Relaxed surfaces of Zr2NbScFe8 (P3m1)

Miller indices refer to the conventional cell with roughly a = 5.0 Å, c = 8.1 Å. A slab's termination, or an adsorbate's site, needn't be the most stable one. Unless it was free, the lattice is the bulk crystal's, which may come from another functional.

A (10-10) slab (24 Fe, 3 Nb, 3 Sc and 6 Zr atoms, net moment 47.3 μB), relaxed in r2SCAN+rVV10 with the first 12 atoms held:
36
Lattice="4.9706 0 0 0 8.0753 0 0 0 26.4955" pbc="T T F"
Sc 2.485 4.512 11.811
Fe 0 6.031 11.805
Zr 2.485 7.559 11.811
Fe 1.252 2.041 12.523
Fe 3.719 2.041 12.523
Fe 0 0.001 13.246
Fe 0 4.038 13.246
Fe 1.248 6.031 13.966
Fe 3.723 6.031 13.966
Zr 2.485 0.526 14.681
Fe 0 2.041 14.691
Nb 2.485 3.578 14.681
Sc 0 4.462 7.418
Fe 2.485 6.074 7.544
Zr 0 7.612 7.482
Fe 1.21 2.033 8.302
Fe 3.761 2.033 8.302
Fe 2.485 0.013 8.917
Fe 2.485 4.035 8.933
Fe 1.222 6.037 9.633
Fe 3.749 6.037 9.633
Zr 0 0.506 10.38
Fe 2.485 2.043 10.406
Nb 0 3.587 10.352
Sc 0 4.524 16.073
Fe 2.485 6.046 16.122
Zr 0 7.579 16.144
Fe 1.234 2.032 16.829
Fe 3.737 2.032 16.829
Fe 2.485 0.009 17.619
Fe 2.485 4.057 17.571
Fe 1.211 6.029 18.263
Fe 3.76 6.029 18.263
Nb 0 3.518 18.787
Zr 0 0.508 19.038
Fe 2.485 2.122 19.041

A (0001) slab (16 Fe, 2 Nb, 2 Sc and 4 Zr atoms, net moment 31.6 μB), relaxed in r2SCAN+rVV10 with the first 8 atoms held:
24
Lattice="4.9706 0 0 -2.4853 4.3047 0 0 0 29.6311" pbc="T T F"
Nb 0 2.87 13.122
Fe 0 0 13.582
Sc 2.485 1.435 14.056
Fe 0 1.441 15.575
Fe -1.237 3.584 15.575
Fe 1.237 3.584 15.575
Zr 2.485 1.435 17.103
Fe 0 0 17.62
Fe 0 1.446 7.562
Fe -1.233 3.582 7.562
Fe 1.233 3.582 7.562
Zr 2.485 1.435 8.927
Fe 0 0 9.525
Zr 0 2.87 10.086
Fe 1.253 0.723 11.575
Fe 3.718 0.723 11.575
Fe 2.485 2.858 11.575
Zr 0 2.87 18.106
Fe 1.255 0.724 19.684
Fe 3.716 0.724 19.684
Fe 2.485 2.856 19.684
Nb 0 2.87 21.033
Fe 0 0 21.682
Sc 2.485 1.435 22.155

A (10-11) slab (24 Fe, 3 Nb, 3 Sc and 6 Zr atoms, net moment 48.1 μB), relaxed in r2SCAN+rVV10 with the first 12 atoms held:
36
Lattice="4.9706 0 0 2.4853 9.151 0 0 0 25.7386" pbc="T T F"
Zr 2.485 6.915 11.299
Fe 2.485 3.975 11.351
Fe 2.485 1.539 11.685
Fe 4.971 8.247 12.02
Zr 4.971 5.321 12.075
Nb 4.971 0.457 12.734
Fe 1.237 2.959 13.258
Fe 3.733 2.959 13.258
Fe 2.485 5.102 13.584
Fe 3.737 7.242 13.906
Fe 6.204 7.242 13.906
Sc 2.485 0.607 14.44
Fe 4.971 6.127 7.621
Zr 4.971 9.035 7.582
Fe 4.971 3.539 7.913
Fe 4.971 1.114 8.274
Zr 2.485 7.298 8.277
Nb 2.485 2.519 8.998
Fe 3.721 4.974 9.434
Fe 6.22 4.974 9.434
Fe 4.971 7.135 9.781
Fe 1.236 0.111 10.108
Fe 3.735 0.111 10.108
Sc 4.971 2.636 10.664
Zr 4.971 4.845 15.096
Fe 4.971 1.971 15.169
Fe 2.485 8.662 15.451
Fe 2.485 6.212 15.802
Zr 2.485 3.243 16.02
Nb 4.971 7.564 16.422
Fe 1.231 0.86 17.004
Fe 3.74 0.86 17.004
Fe 4.971 3.078 17.439
Fe 3.76 5.291 17.605
Fe 6.181 5.291 17.605
Sc 2.485 7.759 18.197

A (01-12) slab (32 Fe, 4 Nb, 4 Sc and 8 Zr atoms, net moment 60.3 μB), relaxed in r2SCAN+rVV10 with the first 18 atoms held:
48
Lattice="4.9706 0 0 0 11.8039 0 0 0 26.4795" pbc="T T F"
Zr 0 1.74 11.167
Fe 2.485 5.59 11.272
Fe 2.485 3.14 11.772
Fe 0 9.042 11.772
Fe 2.485 0.69 12.277
Zr 0 4.546 12.37
Fe 1.252 7.149 12.734
Fe 3.719 7.149 12.734
Nb 2.485 9.773 13.09
Sc 0 11.459 13.39
Fe 1.237 2.267 13.756
Fe 3.733 2.267 13.756
Zr 2.485 4.88 14.112
Fe 0 8.73 14.217
Fe 2.485 0.378 14.717
Fe 0 6.28 14.717
Fe 0 3.83 15.222
Zr 2.485 7.686 15.315
Sc 0 5.197 7.572
Fe 1.227 7.765 7.998
Fe 3.743 7.765 7.998
Zr 2.485 10.358 8.195
Fe 0 2.413 8.396
Fe 0 0.03 8.831
Fe 2.485 5.905 8.859
Fe 0 9.378 9.337
Zr 2.485 1.451 9.37
Fe 1.233 4.003 9.78
Fe 3.737 4.003 9.78
Nb 0 6.63 10.175
Sc 2.485 8.326 10.464
Fe 1.257 10.943 10.778
Fe 3.713 10.943 10.778
Fe 1.221 10.283 15.72
Fe 3.75 10.283 15.72
Nb 0 1.1 16.009
Sc 2.485 2.776 16.259
Fe 1.243 5.416 16.691
Fe 3.728 5.416 16.691
Zr 0 7.955 17.132
Fe 2.485 0.049 17.165
Fe 0 3.52 17.647
Fe 2.485 9.393 17.664
Fe 2.485 6.982 18.138
Zr 0 10.889 18.295
Fe 1.217 1.653 18.484
Fe 3.753 1.653 18.484
Nb 2.485 4.276 18.678

A (01-11) slab (24 Fe, 3 Nb, 3 Sc and 6 Zr atoms, net moment 48 μB), relaxed in r2SCAN+rVV10 with the first 12 atoms held:
36
Lattice="4.9706 0 0 -2.4853 9.151 0 0 0 25.8176" pbc="T T F"
Fe -1.237 7.686 11.299
Fe 1.237 7.686 11.299
Fe 2.485 5.589 11.6
Fe 1.234 3.486 11.902
Fe 3.737 3.486 11.902
Zr 0 0.895 12.477
Nb 0 5.857 13.083
Fe 0 8.694 13.19
Fe 2.485 2.025 13.5
Fe 2.485 4.506 13.815
Sc 2.485 7.356 13.91
Zr 0 3.164 14.519
Fe -1.209 5.604 7.622
Fe 1.209 5.604 7.622
Fe 0 3.568 7.873
Fe 1.263 1.469 8.195
Fe 3.707 1.469 8.195
Zr 0 8.005 8.578
Nb 2.485 3.803 9.239
Fe 2.485 6.665 9.377
Fe 2.485 9.128 9.674
Fe 0 2.48 10.04
Sc 0 5.336 10.142
Zr 2.485 1.103 10.715
Fe 1.247 0.58 15.118
Fe 3.723 0.58 15.118
Fe 0 7.626 15.394
Fe -1.254 5.504 15.707
Fe 1.254 5.504 15.707
Zr 2.485 2.937 16.284
Nb 2.485 7.903 16.755
Fe 0 1.54 16.99
Fe 0 4.081 17.305
Fe 0 6.6 17.574
Sc 2.485 0.188 17.765
Zr 2.485 5.356 18.216

A (01-13) slab (40 Fe, 5 Nb, 5 Sc and 10 Zr atoms, net moment 76.9 μB), relaxed in r2SCAN+rVV10 with the first 19 atoms held:
60
Lattice="4.9706 0 0 -2.4853 15.231 0 0 0 26.2399" pbc="T T F"
Fe 1.234 4.119 11.093
Fe 3.737 4.119 11.093
Zr 2.485 1.495 11.239
Fe 2.485 12.926 11.893
Fe 0 9.441 12.065
Fe 2.485 5.957 12.242
Zr 0 2.16 12.883
Fe -1.237 14.758 13.039
Fe 1.237 14.758 13.039
Fe 2.485 3.65 13.206
Nb 2.485 10.413 13.216
Sc 0 12.125 13.185
Fe -1.252 7.769 13.375
Fe 1.252 7.769 13.375
Zr 0 5.145 13.521
Fe 2.485 1.344 14.175
Fe 2.485 13.091 14.347
Fe 0 9.607 14.524
Zr 2.485 5.809 15.165
Fe 0 2.201 7.614
Fe 0 13.879 7.768
Zr 2.485 10.047 8.302
Sc 0 4.884 8.497
Fe 1.234 7.491 8.611
Fe 3.737 7.491 8.611
Fe 0 11.634 8.627
Fe 1.264 0.481 8.842
Fe 3.707 0.481 8.842
Nb 2.485 3.066 8.805
Zr 2.485 13.095 8.919
Fe 0 9.305 9.611
Fe 2.485 5.747 9.715
Fe 0 2.321 9.972
Zr 0 13.737 10.608
Fe -1.256 11.111 10.72
Fe 1.256 11.111 10.72
Nb 0 6.728 10.94
Sc 2.485 8.466 10.916
Fe 2.485 15.221 10.924
Fe 1.249 3.187 15.326
Fe 3.722 3.187 15.326
Sc 0 0.504 15.4
Fe 0 7.295 15.503
Nb 0 14.054 15.487
Fe -1.222 11.433 15.69
Fe 1.222 11.433 15.69
Zr 2.485 8.821 15.772
Fe 0 4.99 16.524
Fe 2.485 1.529 16.674
Fe 2.485 13.233 16.813
Nb 0 2.441 17.545
Fe 1.275 6.847 17.546
Fe 3.696 6.847 17.546
Zr 0 9.448 17.468
Sc 2.485 4.233 17.831
Fe 2.485 10.926 17.77
Fe -1.221 15.047 17.806
Fe 1.221 15.047 17.806
Zr 0 12.513 18.122
Fe 2.485 8.66 18.619

A (11-22) slab (40 Fe, 5 Nb, 5 Sc and 10 Zr atoms, net moment 78.9 μB), relaxed in r2SCAN+rVV10 with the first 22 atoms held:
60
Lattice="8.6094 0 0 0 9.4825 0 0 0 24.8064" pbc="T T F"
Fe 5.746 1.228 10.932
Fe 7.164 6.01 10.957
Zr 1.435 2.529 11.733
Nb 2.87 7.318 11.762
Fe 3.584 0.574 11.995
Fe 7.889 0.579 11.986
Fe 4.305 2.969 12.004
Fe 0.723 5.353 12.023
Fe 5.027 5.363 12.008
Fe 0 7.71 12.004
Zr 7.174 3.416 12.279
Sc 5.74 8.114 12.252
Fe 1.441 9.408 13.049
Fe 2.859 4.707 13.073
Zr 5.74 1.226 13.849
Nb 7.174 6.015 13.879
Fe 0 1.666 14.12
Fe 0.723 4.06 14.124
Fe 5.027 4.051 14.139
Fe 4.305 6.408 14.12
Fe 3.584 8.759 14.102
Fe 7.889 8.754 14.111
Zr 1.487 5.192 7.501
Nb 2.854 0.41 7.746
Fe 0.057 0.83 7.841
Fe 3.558 3.149 7.791
Fe 7.909 3.245 7.833
Fe 4.273 5.555 7.843
Sc 5.812 1.233 7.918
Fe 0.721 7.944 7.863
Fe 4.976 7.978 7.852
Zr 7.145 6.093 8.031
Fe 1.449 2.552 8.808
Fe 2.856 7.299 8.825
Zr 5.748 3.83 9.613
Nb 7.166 8.623 9.682
Fe 3.597 1.875 9.858
Fe 7.875 1.875 9.872
Fe 8.608 4.294 9.866
Fe 5.035 6.639 9.916
Fe 0.719 6.651 9.876
Fe 4.325 9.007 9.898
Zr 2.864 4.717 10.172
Sc 1.424 9.407 10.193
Sc 1.43 6.824 14.337
Zr 2.858 2.07 14.361
Fe 7.164 3.396 15.185
Fe 5.752 8.11 15.175
Nb 2.834 4.679 15.889
Zr 1.474 9.369 16.024
Fe 4.303 0.415 16.207
Fe 0.722 2.704 16.206
Fe 4.983 2.766 16.194
Fe 0.004 5.143 16.166
Fe 3.582 7.403 16.19
Fe 7.927 7.463 16.182
Zr 7.101 0.764 16.541
Sc 5.777 5.511 16.573
Fe 2.889 2.216 17.16
Fe 1.478 6.719 17.156

A (10-12) slab (32 Fe, 4 Nb, 4 Sc and 8 Zr atoms, net moment 63.5 μB), relaxed in r2SCAN+rVV10 with the first 18 atoms held:
48
Lattice="4.9706 0 0 0 11.8039 0 0 0 26.6115" pbc="T T F"
Fe 2.485 2.037 11.381
Nb 0 10.065 11.559
Fe 1.252 7.448 11.907
Fe 3.719 7.448 11.907
Zr 2.485 4.838 12.278
Zr 0 3.078 12.499
Fe 1.237 0.461 12.86
Fe 3.733 0.461 12.86
Sc 2.485 9.658 13.222
Fe 0 5.867 13.39
Fe 2.485 2.385 13.858
Fe 0 8.287 13.858
Fe 0 10.702 14.326
Nb 2.485 6.925 14.504
Fe 1.234 4.308 14.852
Fe 3.737 4.308 14.852
Zr 0 1.698 15.223
Zr 2.485 11.742 15.444
Fe 0 0.411 7.644
Fe 0 2.699 8
Fe 2.485 8.698 8.055
Fe 0 5.215 8.537
Nb 2.485 1.416 8.687
Fe 1.244 10.628 8.997
Fe 3.727 10.628 8.997
Zr 0 8.066 9.284
Zr 2.485 6.193 9.524
Fe 1.255 3.586 9.888
Fe 3.716 3.586 9.888
Sc 0 0.992 10.325
Fe 2.485 8.994 10.442
Fe 0 5.538 10.882
Fe 2.485 11.419 10.934
Fe 1.245 9.151 15.846
Fe 3.726 9.151 15.846
Sc 0 6.551 16.145
Fe 2.485 2.756 16.324
Fe 2.485 5.199 16.795
Fe 0 11.078 16.905
Nb 0 3.814 17.334
Fe 2.485 7.632 17.357
Fe 1.24 1.248 17.74
Fe 3.731 1.248 17.74
Zr 2.485 10.465 18.178
Zr 0 8.579 18.367
Fe 1.229 5.957 18.667
Fe 3.742 5.957 18.667
Sc 2.485 3.374 19.059

A (20-21) slab (40 Fe, 5 Nb, 5 Sc and 10 Zr atoms, net moment 79.7 μB), relaxed in r2SCAN+rVV10 with the first 23 atoms held:
60
Lattice="4.9706 0 0 2.4853 16.7145 0 0 0 25.0665" pbc="T T F"
Sc 2.485 2.512 10.875
Fe 2.485 8.294 10.942
Fe 3.737 16.655 10.927
Fe 6.204 16.655 10.927
Fe 2.485 14.498 11.099
Fe 4.971 3.982 11.26
Nb 4.971 9.782 11.327
Fe 3.733 12.337 11.269
Fe 6.208 12.337 11.269
Zr 2.485 5.456 11.659
Fe 4.971 1.685 12.139
Zr 4.971 14.636 12.621
Fe 1.252 7.744 13.006
Fe 3.719 7.744 13.006
Sc 2.485 10.315 12.954
Fe 2.485 16.097 13.021
Fe 4.971 5.586 13.179
Fe 1.248 3.425 13.349
Fe 3.723 3.425 13.349
Fe 4.971 11.785 13.34
Nb 2.485 0.87 13.407
Zr 2.485 13.259 13.739
Fe 4.971 9.488 14.219
Zr 4.971 6.515 7.637
Fe 2.485 2.708 8.084
Zr 2.485 15.843 8.499
Sc 4.971 11.369 8.689
Fe 2.485 0.496 8.89
Fe 3.77 8.792 8.9
Fe 6.172 8.792 8.9
Fe 2.485 6.675 8.992
Fe 1.241 4.538 9.18
Fe 3.729 4.538 9.18
Fe 2.485 12.938 9.194
Nb 4.971 2.004 9.285
Zr 4.971 14.387 9.603
Fe 2.485 10.592 10.04
Zr 4.971 6.811 10.576
Zr 2.485 5.689 14.698
Sc 4.971 1.422 14.988
Fe 4.971 7.193 15.091
Fe 3.714 15.513 15.075
Fe 6.227 15.513 15.075
Fe 4.971 13.376 15.317
Fe 2.485 2.881 15.444
Fe 3.73 11.231 15.434
Fe 6.211 11.231 15.434
Nb 2.485 8.636 15.452
Zr 4.971 4.354 15.962
Fe 2.485 0.55 16.292
Zr 2.485 13.368 16.821
Fe 1.266 6.693 17.043
Fe 3.704 6.693 17.043
Sc 4.971 9.281 17.164
Fe 2.485 10.389 17.235
Fe 4.971 15.02 17.214
Nb 2.485 16.421 17.318
Fe 2.485 4.494 17.355
Fe 1.23 2.243 17.466
Fe 3.74 2.243 17.466

A (10-13) slab (40 Fe, 5 Nb, 5 Sc and 10 Zr atoms, net moment 76.9 μB), relaxed in r2SCAN+rVV10 with the first 19 atoms held:
60
Lattice="4.9706 0 0 2.4853 15.231 0 0 0 26.1975" pbc="T T F"
Nb 2.485 12.261 11.08
Fe 2.485 0.77 11.635
Fe 4.971 4.282 11.851
Fe 2.485 7.788 12.065
Sc 4.971 11.54 12.633
Fe 3.723 14.168 12.781
Fe 6.218 14.168 12.781
Zr 4.971 1.575 12.934
Fe 2.485 10.072 12.992
Zr 2.485 3.344 13.057
Fe 1.252 5.976 13.198
Fe 3.719 5.976 13.198
Nb 4.971 8.611 13.362
Fe 2.485 12.351 13.918
Fe 2.485 0.632 14.133
Fe 4.971 4.138 14.347
Sc 2.485 7.89 14.915
Fe 3.733 10.518 15.064
Fe 6.208 10.518 15.064
Fe 2.485 15.081 7.619
Sc 2.485 3.589 7.977
Fe 1.249 6.238 8.333
Fe 3.722 6.238 8.333
Fe 4.971 2.038 8.438
Zr 4.971 8.906 8.421
Zr 2.485 10.754 8.485
Fe 3.702 13.277 8.685
Fe 6.24 13.277 8.685
Nb 2.485 0.613 8.853
Fe 4.971 4.395 9.345
Fe 2.485 7.976 9.502
Fe 4.971 11.428 9.71
Sc 2.485 15.182 10.403
Fe 1.255 2.579 10.465
Fe 3.716 2.579 10.465
Zr 2.485 5.205 10.633
Fe 4.971 13.695 10.708
Zr 4.971 7 10.79
Fe 3.727 9.635 10.887
Fe 6.214 9.635 10.887
Zr 4.971 13.131 15.199
Fe 4.971 6.416 15.254
Zr 2.485 14.876 15.284
Fe 1.233 2.343 15.49
Fe 3.738 2.343 15.49
Nb 2.485 4.952 15.63
Fe 4.971 8.71 16.187
Fe 2.485 12.181 16.495
Fe 2.485 0.516 16.623
Sc 4.971 4.312 17.299
Fe 1.26 6.874 17.277
Fe 3.711 6.874 17.277
Zr 2.485 9.422 17.509
Fe 2.485 2.838 17.559
Zr 4.971 11.285 17.605
Nb 4.971 1.308 17.701
Fe 3.736 13.952 17.666
Fe 6.205 13.952 17.666
Fe 2.485 5.104 18.351
Fe 4.971 8.554 18.593

A (11-20) slab (40 Fe, 5 Nb, 5 Sc and 10 Zr atoms, net moment 77.1 μB), relaxed in r2SCAN+rVV10 with the first 24 atoms held:
60
Lattice="8.0753 0 0 0 8.6094 0 0 0 26.1928" pbc="T T F"
Fe 0.001 0 11.237
Fe 4.038 0 11.237
Fe 2.041 1.445 11.237
Sc 4.512 2.87 11.237
Zr 7.559 2.87 11.237
Zr 0.526 5.74 11.237
Nb 3.578 5.74 11.237
Fe 6.031 7.168 11.237
Fe 6.031 0.72 12.485
Fe 2.041 3.582 12.471
Fe 6.031 5.025 12.474
Fe 2.041 7.887 12.488
Zr 0.526 1.435 13.722
Nb 3.578 1.435 13.722
Fe 6.031 2.864 13.722
Fe 0.001 4.305 13.722
Fe 4.038 4.305 13.722
Fe 2.041 5.75 13.722
Sc 4.512 7.174 13.722
Zr 7.559 7.174 13.722
Fe 6.031 0.72 14.96
Fe 2.041 3.582 14.974
Fe 6.031 5.025 14.97
Fe 2.041 7.887 14.956
Fe 5.864 0.738 7.595
Fe 2.12 3.475 7.602
Fe 6.076 4.926 7.567
Fe 2.082 8.147 7.625
Zr 0.437 1.5 8.675
Fe 0.019 4.3 8.737
Sc 4.488 7.1 8.675
Zr 7.581 7.129 8.693
Fe 6.014 2.84 8.79
Fe 4.052 4.281 8.789
Fe 2.029 5.754 8.77
Nb 3.537 1.453 8.86
Fe 6.037 0.683 9.964
Fe 2.03 3.6 10.025
Fe 6.05 5.032 9.992
Fe 2.021 7.886 9.969
Sc 4.528 2.902 16.147
Fe 0.002 0 16.244
Fe 2.031 1.422 16.183
Zr 7.57 2.859 16.209
Zr 0.518 5.744 16.185
Nb 3.576 5.761 16.205
Fe 4.04 8.596 16.226
Fe 6.032 7.181 16.252
Fe 2.026 3.525 17.433
Fe 6.055 0.689 17.544
Fe 6.037 5.055 17.472
Fe 2.023 7.92 17.532
Nb 3.61 1.442 18.464
Fe 2.031 5.699 18.496
Fe 6.052 2.84 18.618
Fe 4.019 4.265 18.583
Fe 8.058 4.3 18.602
Zr 0.596 1.492 18.72
Zr 7.61 7.153 18.68
Sc 4.422 7.134 18.758

A (11-21) slab (40 Fe, 5 Nb, 5 Sc and 10 Zr atoms, net moment 77.6 μB), relaxed in r2SCAN+rVV10 with the first 24 atoms held:
60
Lattice="8.6094 0 0 4.3047 8.4491 0 0 0 26.4498" pbc="T T F"
Nb 7.174 1.226 11.08
Fe 4.305 1.666 11.215
Sc 1.435 2.119 11.354
Fe 5.746 3.571 11.801
Fe 5.027 7.844 11.807
Fe 9.332 7.838 11.824
Zr 10.044 5.032 12.251
Fe 4.305 5.525 12.403
Zr 7.174 6.028 12.557
Fe 3.584 3.204 12.994
Fe 7.889 3.207 12.984
Fe 11.469 7.476 13.003
Nb 2.87 0.495 13.455
Fe 8.609 0.935 13.59
Sc 5.74 1.388 13.73
Fe 10.05 2.84 14.177
Fe 5.027 7.107 14.199
Fe 9.332 7.113 14.182
Zr 5.74 4.301 14.626
Fe 8.609 4.794 14.778
Zr 2.87 5.296 14.933
Fe 3.584 2.476 15.359
Fe 7.889 2.473 15.369
Fe 7.164 6.745 15.378
Zr 10.113 6.399 7.547
Fe 4.299 6.923 7.819
Zr 7.222 7.625 7.895
Fe 3.559 4.648 8.28
Fe 7.906 4.808 8.256
Fe 7.196 0.421 8.37
Fe 8.635 2.393 8.832
Sc 5.813 2.822 8.827
Nb 2.892 2.051 8.886
Fe 0.756 0.107 9.424
Fe 4.992 0.135 9.366
Fe 10.044 4.319 9.423
Zr 5.747 5.76 9.884
Fe 8.622 6.274 10.023
Zr 11.473 6.766 10.217
Fe 3.604 3.949 10.606
Fe 7.877 3.922 10.6
Fe 7.177 8.197 10.637
Nb 11.453 8.214 15.818
Fe 4.316 0.205 15.961
Sc 1.422 0.682 16.048
Fe 5.013 6.358 16.511
Fe 5.752 2.081 16.563
Fe 9.338 6.368 16.575
Zr 10.09 3.575 17.116
Fe 4.287 4.073 17.173
Zr 7.104 4.429 17.393
Fe 3.583 1.707 17.705
Fe 7.945 1.714 17.674
Fe 11.446 6.06 17.73
Nb 7.152 7.438 17.989
Fe 4.326 7.944 18.219
Sc 5.788 0.015 18.563
Fe 1.476 1.257 18.823
Fe 9.115 5.824 18.824
Fe 5.082 5.76 18.852
